Relaxed structures: Ir(001) on ZrO2(−111) (baddeleyite structure)

The metal film is strained to fit the substrate, and the learned potential PET-MAD placed it. DFT then relaxed the substrate's upper half and the film's two nearest planes, with the rest of the film rigid.

The substrate's slab alone (48 O and 24 Zr atoms), relaxed in r2SCAN+rVV10:
72
Lattice="-3.4999 6.5657 0 -10.0093 -6.5657 0 0 0 27.1987" pbc="T T F"
O -8.281 -4.994 5.5
O -5.027 1.572 5.5
O -8.807 2.448 5.938
O -2.052 2.448 5.938
O -6.785 -0.765 6.017
O -3.531 5.801 6.017
Zr -10.053 -5.068 6.373
O -9.896 -2.932 6.358
Zr -6.798 1.498 6.373
O -6.641 3.634 6.358
Zr -11.909 -2.158 6.643
Zr -5.154 -2.159 6.643
O -10.539 -0.566 6.698
O -3.784 -0.566 6.698
Zr -8.573 -1.451 6.913
Zr -10.41 1.501 6.938
Zr -3.656 1.501 6.938
Zr -5.319 5.115 6.913
O -7.114 -2.895 7.44
O -3.859 3.671 7.44
O -8.409 0.525 7.634
O -1.655 0.525 7.634
O -8.879 -5.116 7.989
O -5.624 1.45 7.989
O -11.662 -2.476 8.623
O -4.908 -2.476 8.623
O -8.859 -1.76 9.001
O -5.605 4.805 9.001
O -10.139 1.708 9.226
O -3.384 1.708 9.226
Zr -6.884 -2.649 9.547
Zr -3.63 3.917 9.547
O -6.667 -0.604 9.634
O -3.412 5.962 9.634
Zr -8.634 0.29 9.808
Zr -1.88 0.29 9.808
Zr -8.62 -5.611 9.969
Zr -5.365 0.954 9.969
O -10.59 -4.694 10.137
O -7.335 1.872 10.137
Zr -10.387 -2.643 10.245
Zr -7.132 3.922 10.245
O -10.591 -0.462 10.552
O -3.837 -0.462 10.552
O -8.396 -3.553 10.78
O -5.141 3.013 10.78
O -5.597 -2.826 11.163
O -2.342 3.739 11.163
O -8.368 -0.193 11.793
O -1.614 -0.193 11.793
O -12.335 0.722 12.14
O -5.58 0.722 12.14
O -10.141 -2.414 12.352
O -6.887 4.152 12.352
Zr -8.675 -3.862 12.861
Zr -10.333 -0.248 12.851
Zr -3.579 -0.248 12.851
Zr -5.42 2.703 12.861
Zr -5.343 -3.151 13.143
O -10.211 1.82 13.087
O -3.456 1.82 13.087
Zr -2.088 3.414 13.143
O -7.355 -2.38 13.422
Zr -7.192 -0.242 13.407
Zr -0.437 -0.242 13.407
O -4.1 4.186 13.422
O -10.461 -4.553 13.759
O -7.206 2.013 13.759
O -11.944 -1.191 13.851
O -5.189 -1.191 13.851
O -8.964 -0.316 14.286
O -2.21 -0.316 14.286

The strained film alone (48 Ir atoms), relaxed in r2SCAN+rVV10:
48
Lattice="-3.4999 6.5657 0 -10.0093 -6.5657 0 0 0 27.1987" pbc="T T F"
Ir -8.745 -4.224 16.605
Ir -11.288 -3.677 16.605
Ir -5.409 -2.036 16.605
Ir -7.952 -1.489 16.605
Ir -10.495 -0.941 16.605
Ir -13.038 -0.394 16.605
Ir -2.072 0.153 16.605
Ir -4.615 0.7 16.605
Ir -7.159 1.247 16.605
Ir -9.702 1.794 16.605
Ir -3.822 3.436 16.605
Ir -6.365 3.983 16.605
Ir -10.412 -5.319 18.426
Ir -7.076 -3.131 18.426
Ir -9.619 -2.583 18.426
Ir -12.162 -2.036 18.426
Ir -3.739 -0.942 18.426
Ir -6.283 -0.395 18.426
Ir -8.826 0.152 18.426
Ir -11.369 0.699 18.426
Ir -2.946 1.794 18.426
Ir -5.489 2.341 18.426
Ir -8.033 2.888 18.426
Ir -4.696 5.076 18.426
Ir -8.743 -4.223 20.354
Ir -11.286 -3.676 20.354
Ir -5.407 -2.035 20.354
Ir -7.95 -1.487 20.354
Ir -10.493 -0.94 20.354
Ir -13.036 -0.393 20.354
Ir -2.07 0.154 20.354
Ir -4.614 0.701 20.354
Ir -7.157 1.248 20.354
Ir -9.7 1.795 20.354
Ir -3.82 3.437 20.354
Ir -6.364 3.984 20.354
Ir -10.412 -5.318 22.271
Ir -7.075 -3.129 22.271
Ir -9.618 -2.582 22.271
Ir -12.161 -2.035 22.271
Ir -3.739 -0.94 22.271
Ir -6.282 -0.393 22.271
Ir -8.825 0.154 22.271
Ir -11.368 0.701 22.271
Ir -2.945 1.795 22.271
Ir -5.489 2.342 22.271
Ir -8.032 2.89 22.271
Ir -4.695 5.078 22.271
